Relaxed surfaces of Pb3ZrTi2O9 (Pmm2)

Miller indices refer to the conventional cell with roughly a = 4.0 Å, b = 11.9 Å, c = 4.5 Å. A slab's termination, or an adsorbate's site, needn't be the most stable one. Unless it was free, the lattice is the bulk crystal's, which may come from another functional.

A (001) slab (54 O, 18 Pb, 12 Ti and 6 Zr atoms), relaxed in r2SCAN with the first 36 atoms held:
90
Lattice="3.966 0 0 0 23.5811 0 0 0 28.1059" pbc="T T F"
Pb 0 0 11.872
Pb 0 3.833 11.867
Pb 0 7.958 11.867
Pb 0 11.791 11.872
Pb 0 15.623 11.867
Pb 0 19.748 11.867
O 1.983 0 13.387
O 0 1.916 13.427
O 1.983 3.809 13.406
O 0 5.895 13.352
O 1.983 7.981 13.406
O 0 9.874 13.427
O 1.983 11.791 13.387
O 0 13.707 13.427
O 1.983 15.6 13.406
O 0 17.686 13.352
O 1.983 19.772 13.406
O 0 21.665 13.427
Ti 1.983 1.913 13.832
Zr 1.983 5.895 13.799
Ti 1.983 9.878 13.832
Ti 1.983 13.704 13.832
Zr 1.983 17.686 13.799
Ti 1.983 21.668 13.832
O 1.983 1.922 15.576
O 1.983 9.868 15.576
O 1.983 13.713 15.576
O 1.983 21.659 15.576
O 1.983 5.895 15.753
O 1.983 17.686 15.753
Pb 0 0 16.239
Pb 0 3.833 16.234
Pb 0 7.958 16.234
Pb 0 11.791 16.239
Pb 0 15.623 16.234
Pb 0 19.748 16.234
Pb 0 8.092 7.581
Pb 0 15.49 7.581
Pb 0 0 7.675
O 1.983 8.015 8.745
O 1.983 15.566 8.745
O 1.983 0 8.824
O 0 6.105 8.792
O 0 17.476 8.792
O 0 1.77 9.119
O 0 9.75 9.125
O 0 13.831 9.125
O 0 21.812 9.119
O 1.983 3.816 9.185
O 1.983 11.791 9.206
O 1.983 19.765 9.185
Zr 1.983 5.803 9.396
Zr 1.983 17.778 9.396
Ti 1.983 1.995 9.514
Ti 1.983 9.963 9.517
Ti 1.983 13.618 9.517
Ti 1.983 21.586 9.514
O 1.983 1.918 11.255
O 1.983 5.959 11.302
O 1.983 9.813 11.251
O 1.983 13.768 11.251
O 1.983 17.622 11.302
O 1.983 21.664 11.255
O 1.983 3.814 17.63
O 1.983 19.767 17.63
O 1.983 11.791 17.677
O 1.983 0 17.794
O 0 1.974 17.809
O 0 5.885 17.755
O 1.983 7.979 17.818
O 1.983 15.602 17.818
O 0 17.696 17.755
O 0 21.607 17.809
O 0 9.96 17.855
O 0 13.621 17.855
Ti 1.983 1.927 18.213
Zr 1.983 5.863 18.193
Ti 1.983 9.866 18.215
Ti 1.983 13.715 18.215
Zr 1.983 17.718 18.193
Ti 1.983 21.654 18.213
O 1.983 2.254 19.914
O 1.983 10.196 19.914
O 1.983 13.385 19.914
O 1.983 21.328 19.914
O 1.983 5.218 20.046
O 1.983 18.364 20.046
Pb 0 11.791 20.069
Pb 0 3.796 20.465
Pb 0 19.785 20.465

A (010) slab (18 O, 6 Pb, 4 Ti and 2 Zr atoms), relaxed in r2SCAN:
30
Lattice="3.966 0 0 0 8.7339 0 0 0 26.7906" pbc="T T F"
Pb 0 0.17 7.605
O 1.983 1.551 7.65
O 1.983 7.722 8.928
Ti 1.983 2.097 9.362
O 0 5.81 9.438
O 0 1.54 9.464
Ti 1.983 6.057 9.53
O 1.983 3.873 9.553
O 1.983 1.39 11.246
Pb 0 4.268 11.29
Pb 0 8.702 11.309
O 1.983 6.097 11.364
O 1.983 3.856 13.233
O 0 1.453 13.259
Zr 1.983 1.9 13.325
O 0 5.82 13.532
Zr 1.983 6.267 13.466
O 1.983 8.223 13.558
O 1.983 1.73 15.427
Pb 0 4.335 15.481
O 1.983 5.757 15.545
Pb 0 8.635 15.501
O 1.983 8.24 17.238
Ti 1.983 1.69 17.261
O 0 5.907 17.327
O 0 1.443 17.353
Ti 1.983 6.464 17.428
O 1.983 3.355 17.862
O 1.983 5.917 19.141
Pb 0 4.537 19.186

A (001) slab (27 O, 9 Pb, 6 Ti and 3 Zr atoms), relaxed in r2SCAN with the first 18 atoms held:
45
Lattice="3.966 0 0 0 11.7906 0 0 0 27.9241" pbc="T T F"
O 1.983 1.922 11.69
O 1.983 9.868 11.69
O 1.983 5.895 11.867
Pb 0 3.833 12.348
Pb 0 7.958 12.348
Pb 0 0 12.353
O 0 5.895 13.833
O 1.983 0 13.868
O 0 1.916 13.908
O 1.983 3.809 13.887
O 1.983 7.981 13.887
O 0 9.874 13.908
Ti 1.983 1.913 14.313
Zr 1.983 5.895 14.28
Ti 1.983 9.878 14.313
O 1.983 1.922 16.057
O 1.983 9.868 16.057
O 1.983 5.895 16.234
O 1.983 5.895 7.556
Pb 0 4.233 7.776
Pb 0 7.557 7.776
Pb 0 0 8.071
O 1.983 0 9.279
O 1.983 3.796 9.432
O 0 5.895 9.442
O 1.983 7.995 9.432
O 0 1.83 9.47
O 0 9.96 9.47
Ti 1.983 1.958 9.976
Zr 1.983 5.895 9.961
Ti 1.983 9.832 9.976
Pb 0 3.524 16.979
Pb 0 8.267 16.979
Pb 0 0 17.259
O 1.983 3.825 18.321
Zr 1.983 5.895 18.303
O 1.983 7.965 18.321
O 0 1.929 18.534
O 0 9.862 18.534
O 1.983 0 18.58
O 0 5.895 18.597
Ti 1.983 1.94 19.179
Ti 1.983 9.851 19.179
O 1.983 2.099 20.774
O 1.983 9.691 20.774

A (100) slab (27 O, 9 Pb, 6 Ti and 3 Zr atoms), relaxed in r2SCAN with the first 15 atoms held:
45
Lattice="4.3669 0 0 0 11.7906 0 0 0 24.9151" pbc="T T F"
O 1.492 0 11.466
Ti 1.937 1.913 11.466
O 3.681 1.922 11.466
O 1.511 3.809 11.466
Zr 1.904 5.895 11.466
O 3.858 5.895 11.466
O 1.511 7.981 11.466
Ti 1.937 9.878 11.466
O 3.681 9.868 11.466
Pb 4.344 0 13.449
O 1.532 1.916 13.449
Pb 4.339 3.833 13.449
O 1.456 5.895 13.449
Pb 4.339 7.958 13.449
O 1.532 9.874 13.449
O 1.569 0 7.437
O 1.568 3.775 7.414
Zr 1.844 5.895 7.442
O 3.816 5.895 7.393
O 1.568 8.015 7.414
Ti 1.942 1.893 7.708
O 3.683 1.915 7.731
Ti 1.942 9.898 7.708
O 3.683 9.875 7.731
Pb 4.267 3.862 9.289
Pb 4.267 7.928 9.289
Pb 4.238 0 9.432
O 1.59 5.895 9.368
O 1.544 1.918 9.506
O 1.544 9.872 9.506
O 1.478 0 15.412
O 1.493 3.84 15.438
O 1.493 7.951 15.438
Ti 1.953 1.916 15.456
O 3.714 1.914 15.454
Zr 1.925 5.895 15.501
Ti 1.953 9.874 15.456
O 3.714 9.876 15.454
O 3.89 5.895 15.552
Pb 0.132 0 17.294
O 1.512 1.923 17.288
O 1.512 9.868 17.288
Pb 0.166 3.898 17.355
Pb 0.166 7.893 17.355
O 1.476 5.895 17.486

A (110) slab (54 O, 18 Pb, 12 Ti and 6 Zr atoms), relaxed in r2SCAN with the first 34 atoms held:
90
Lattice="8.7339 0 0 0 12.4397 0 0 0 26.2772" pbc="T T F"
O 1.456 5.588 11.259
O 5.823 5.588 11.259
O 1.492 11.807 11.259
O 5.859 11.807 11.259
Ti 1.937 1.181 11.869
O 3.681 1.19 11.872
Ti 6.304 1.181 11.869
O 8.048 1.19 11.872
Pb 4.339 7.542 11.917
Pb 8.706 7.542 11.917
O 1.511 2.978 12.474
O 5.878 2.978 12.474
O 1.532 9.359 12.528
O 5.899 9.359 12.528
Zr 1.904 4.955 13.139
O 3.858 4.955 13.139
Zr 6.271 4.955 13.139
O 8.225 4.955 13.139
Pb 4.344 11.175 13.139
Pb 8.711 11.175 13.139
O 1.532 0.552 13.75
O 5.899 0.552 13.75
O 1.511 6.933 13.804
O 5.878 6.933 13.804
Pb 4.339 2.368 14.361
Pb 8.706 2.368 14.361
Ti 1.937 8.73 14.408
O 3.681 8.721 14.405
Ti 6.304 8.73 14.408
O 8.048 8.721 14.405
O 1.456 4.323 15.018
O 5.823 4.323 15.018
O 1.492 10.543 15.018
O 5.859 10.543 15.018
O 1.26 1.479 7.34
O 6.937 1.486 7.557
O 6.068 7.35 7.575
O 3.961 2.398 8.051
Pb 4.434 8.646 8.176
Ti 2.16 2.557 8.35
Ti 5.814 2.507 8.351
Pb 8.547 8.934 8.425
O 1.519 4.289 8.618
Pb 8.702 0.239 8.684
O 6.228 4.264 8.711
O 5.911 10.446 8.886
O 1.435 10.62 8.853
Zr 6.328 6.252 9.14
O 3.754 6.361 9.237
O 8.32 6.508 9.246
Zr 1.803 6.172 9.394
Pb 4.369 12.064 9.439
O 1.539 8.18 9.935
O 1.557 1.872 10.011
O 5.86 1.853 10.09
O 5.779 8.126 10.169
O 8.073 9.751 10.573
Ti 6.293 9.924 10.647
Ti 1.875 10.089 10.551
O 3.686 10.108 10.601
Pb 8.66 3.537 10.681
Pb 4.36 3.792 10.781
Pb 8.727 6.119 15.496
Pb 4.293 6.373 15.597
Ti 1.926 12.427 15.63
O 3.706 0.16 15.704
O 8.053 12.242 15.676
Ti 6.242 12.262 15.726
O 1.412 1.785 16.108
O 1.493 8.058 16.187
O 5.906 1.731 16.342
O 5.924 8.039 16.266
Pb 0.002 10.287 16.838
Zr 6.17 3.739 16.884
O 3.953 3.403 17.032
O 8.121 3.55 17.04
Zr 1.961 3.659 17.137
O 5.802 11.73 17.424
O 1.544 11.904 17.392
O 1.861 5.647 17.566
Pb 4.335 9.672 17.593
O 5.885 5.622 17.659
Pb 4.18 0.977 17.852
Ti 1.447 7.404 17.926
Ti 6.527 7.354 17.928
Pb 0.067 1.265 18.101
O 8.328 7.513 18.226
O 1.701 2.561 18.702
O 2.57 8.425 18.721
O 5.626 8.432 18.938

A (100) slab (54 O, 18 Pb, 12 Ti and 6 Zr atoms), relaxed in r2SCAN with the first 42 atoms held:
90
Lattice="8.7339 0 0 0 11.7906 0 0 0 26.8981" pbc="T T F"
Pb 4.344 0 11.466
Pb 8.711 0 11.466
O 1.532 1.916 11.466
O 5.899 1.916 11.466
Pb 4.339 3.833 11.466
Pb 8.706 3.833 11.466
O 1.456 5.895 11.466
O 5.823 5.895 11.466
Pb 4.339 7.958 11.466
Pb 8.706 7.958 11.466
O 1.532 9.874 11.466
O 5.899 9.874 11.466
O 1.492 0 13.449
O 5.859 0 13.449
Ti 1.937 1.913 13.449
O 3.681 1.922 13.449
Ti 6.304 1.913 13.449
O 8.048 1.922 13.449
O 1.511 3.809 13.449
O 5.878 3.809 13.449
Zr 1.904 5.895 13.449
O 3.858 5.895 13.449
Zr 6.271 5.895 13.449
O 8.225 5.895 13.449
O 1.511 7.981 13.449
O 5.878 7.981 13.449
Ti 1.937 9.878 13.449
O 3.681 9.868 13.449
Ti 6.304 9.878 13.449
O 8.048 9.868 13.449
Pb 4.344 0 15.432
Pb 8.711 0 15.432
O 1.532 1.916 15.432
O 5.899 1.916 15.432
Pb 4.339 3.833 15.432
Pb 8.706 3.833 15.432
O 1.456 5.895 15.432
O 5.823 5.895 15.432
Pb 4.339 7.958 15.432
Pb 8.706 7.958 15.432
O 1.532 9.874 15.432
O 5.899 9.874 15.432
O 1.437 5.895 7.481
Pb 0.172 0 7.708
O 1.554 1.94 7.728
Pb 0.139 3.907 7.652
Pb 0.139 7.883 7.652
O 1.554 9.851 7.728
O 8.029 5.895 9.158
O 7.828 1.823 9.27
O 7.828 9.968 9.27
O 5.757 0 9.413
O 5.914 3.81 9.426
Zr 2.007 5.895 9.383
O 3.94 5.895 9.416
O 5.914 7.981 9.426
Ti 2.098 1.922 9.461
Zr 6.062 5.895 9.492
Ti 2.098 9.868 9.461
O 1.537 0 9.579
Ti 6.096 1.901 9.612
O 3.853 1.981 9.61
O 1.457 3.849 9.553
O 1.457 7.942 9.553
O 3.853 9.81 9.61
Ti 6.096 9.89 9.612
O 5.904 0 17.319
Ti 1.729 1.901 17.286
O 8.22 1.981 17.289
O 5.824 3.849 17.345
O 5.824 7.942 17.345
O 8.22 9.81 17.289
Ti 1.729 9.89 17.286
Ti 6.465 1.922 17.437
Zr 1.695 5.895 17.406
Ti 6.465 9.868 17.437
O 1.391 0 17.485
O 1.547 3.81 17.472
Zr 6.374 5.895 17.515
O 8.307 5.895 17.482
O 1.547 7.981 17.472
O 3.461 1.823 17.628
O 3.461 9.968 17.628
O 3.662 5.895 17.74
Pb 4.539 0 19.19
O 5.921 1.94 19.171
Pb 4.506 3.907 19.246
Pb 4.506 7.883 19.246
O 5.921 9.851 19.171
O 5.804 5.895 19.417
